Relaxed point defects in Li4Mg2GeSi3Te4S8 (P1)

Each is one defect in a periodic cell, named by the atoms that it adds and removes. Nearby atoms may have rearranged, and its site needn't be the most stable one. Unless it was free, the lattice is the bulk crystal's, which may come from another functional.

Li in place of one Mg atom (Ge6Li25Mg11S48Si18Te24, charge -1), relaxed in r2SCAN:
132
Lattice="-9.2145 3.2442 12.246 -0.8211 9.7403 -12.2503 -10.0868 -12.981 0.0017" pbc="T T T"
Ge -10.179 -0.115 -10.299
Li -6.036 3.632 -10.309
Te -4.269 7.184 -10.293
S -10.119 -2.349 -10.25
S -13.452 -2.258 -8.114
Si -6.798 -0.161 -8.064
Li -9.387 3.598 -8.076
S -5.058 4.239 -8.109
Te -10.884 -5.813 -8.028
Li -11.051 -2.886 -8.025
Te -9.197 0.706 -8.037
Si -5.118 6.369 -8.048
S -12.544 0.679 -6.377
S -5.832 0.685 -6.397
S -4.145 7.178 -6.381
Li -7.737 -3.386 -6.132
Mg -6.038 3.101 -6.134
Mg -4.34 9.612 -6.125
S -10.039 -2.581 -5.861
S -8.339 3.912 -5.878
S -1.625 3.907 -5.882
Si -11.065 -3.275 -4.226
S -6.382 -2.736 -4.152
Li -13.069 -0.28 -4.182
Li -6.347 -0.323 -4.218
Si -9.356 3.171 -4.201
Si -2.642 3.187 -4.199
S -4.694 3.773 -4.154
Li -4.662 6.228 -4.186
Si -7.663 9.681 -4.201
Te -10.841 -5.821 -4.135
S -13.135 -2.725 -4.124
Te -9.155 0.637 -4.15
Te -2.442 0.649 -4.134
S -11.403 3.772 -4.15
Te -7.455 7.142 -4.143
Te -11.705 -9.08 -1.987
S -13.938 -5.961 -1.996
S -7.227 -5.965 -2.016
Li -7.238 -3.501 -2.015
Te -16.724 -2.592 -1.986
Te -10.039 -2.593 -1.992
S -12.251 0.539 -2.001
S -5.534 0.524 -2.017
Li -12.251 2.986 -1.968
Li -5.54 2.974 -1.977
Te -15.027 3.895 -1.991
Te -8.321 3.894 -1.997
S -10.551 7.023 -2.011
Li -10.555 9.479 -1.968
Si -11.884 -6.539 -1.944
Li -13.944 -3.51 -1.95
Si -16.909 -0.052 -1.926
Si -10.204 -0.064 -1.939
Si -3.486 -0.063 -1.926
Si -8.506 6.43 -1.94
S -9.181 0.655 -0.256
S -14.2 7.146 -0.257
S -7.489 7.136 -0.253
S -10.87 -5.844 -0.246
S -15.9 0.648 -0.234
S -2.472 0.665 -0.244
Mg -8.56 -6.646 -0.039
Mg -6.877 -0.161 -0.044
Mg -0.169 -0.153 -0.014
Mg -13.586 -0.149 -0.018
Mg -11.897 6.338 -0.034
Mg -5.178 6.336 -0.017
S -8.326 -9.061 0.177
S -13.339 -2.564 0.198
S -6.637 -2.574 0.168
S -11.639 3.926 0.182
S -4.948 3.918 0.179
S -9.959 10.416 0.185
Li -11.921 -6.115 1.944
Ge -7.681 -3.367 1.931
Li -10.243 0.38 1.938
Li -3.529 0.366 1.944
Ge -12.702 3.131 1.938
Ge -5.988 3.115 1.942
Li -8.558 6.857 1.932
Te -11.839 -9.036 1.964
S -14.298 -5.603 1.997
S -7.602 -5.601 1.984
Ge -14.395 -3.363 1.956
Te -16.87 -2.579 1.954
Te -10.158 -2.553 1.957
Li -16.943 0.364 1.99
S -12.624 0.896 2
S -5.913 0.879 1.983
Te -8.465 3.926 1.959
Te -15.161 3.976 1.954
S -10.934 7.379 1.981
Ge -10.998 9.618 1.954
S -17.667 -5.542 4.113
S -10.942 -5.502 4.139
S -15.974 0.995 4.138
S -9.256 0.982 4.139
Si -12.692 -9.869 4.202
Te -15.1 -9.058 4.222
Li -15.289 -6.134 4.178
Si -17.688 -3.402 4.223
Si -11.016 -3.37 4.202
Te -13.421 -2.562 4.239
Te -6.707 -2.565 4.216
Li -6.883 0.345 4.173
Li -13.636 0.38 4.208
Si -9.317 3.112 4.206
Te -11.721 3.928 4.222
Li -11.893 6.846 4.174
S -16.731 -2.574 5.838
S -10.02 -2.57 5.864
S -8.333 3.916 5.872
Mg -11.921 -6.63 6.119
Mg -10.245 -0.14 6.122
Mg -8.534 6.354 6.111
S -14.224 -5.837 6.365
S -12.529 0.659 6.384
S -5.831 0.659 6.362
Li -17.247 -3.483 8.007
Te -15.036 -9.088 8.118
Si -15.242 -6.549 8.051
S -17.29 -5.96 8.097
Li -10.567 -3.512 8.059
Te -13.326 -2.587 8.117
Si -13.581 -0.042 8.065
S -8.892 0.521 8.097
Li -8.878 2.976 8.066
S -18.136 -9.205 10.247
Li -18.143 -6.751 10.273
Si -14.394 -3.301 10.302
Te -12.485 0.652 10.26
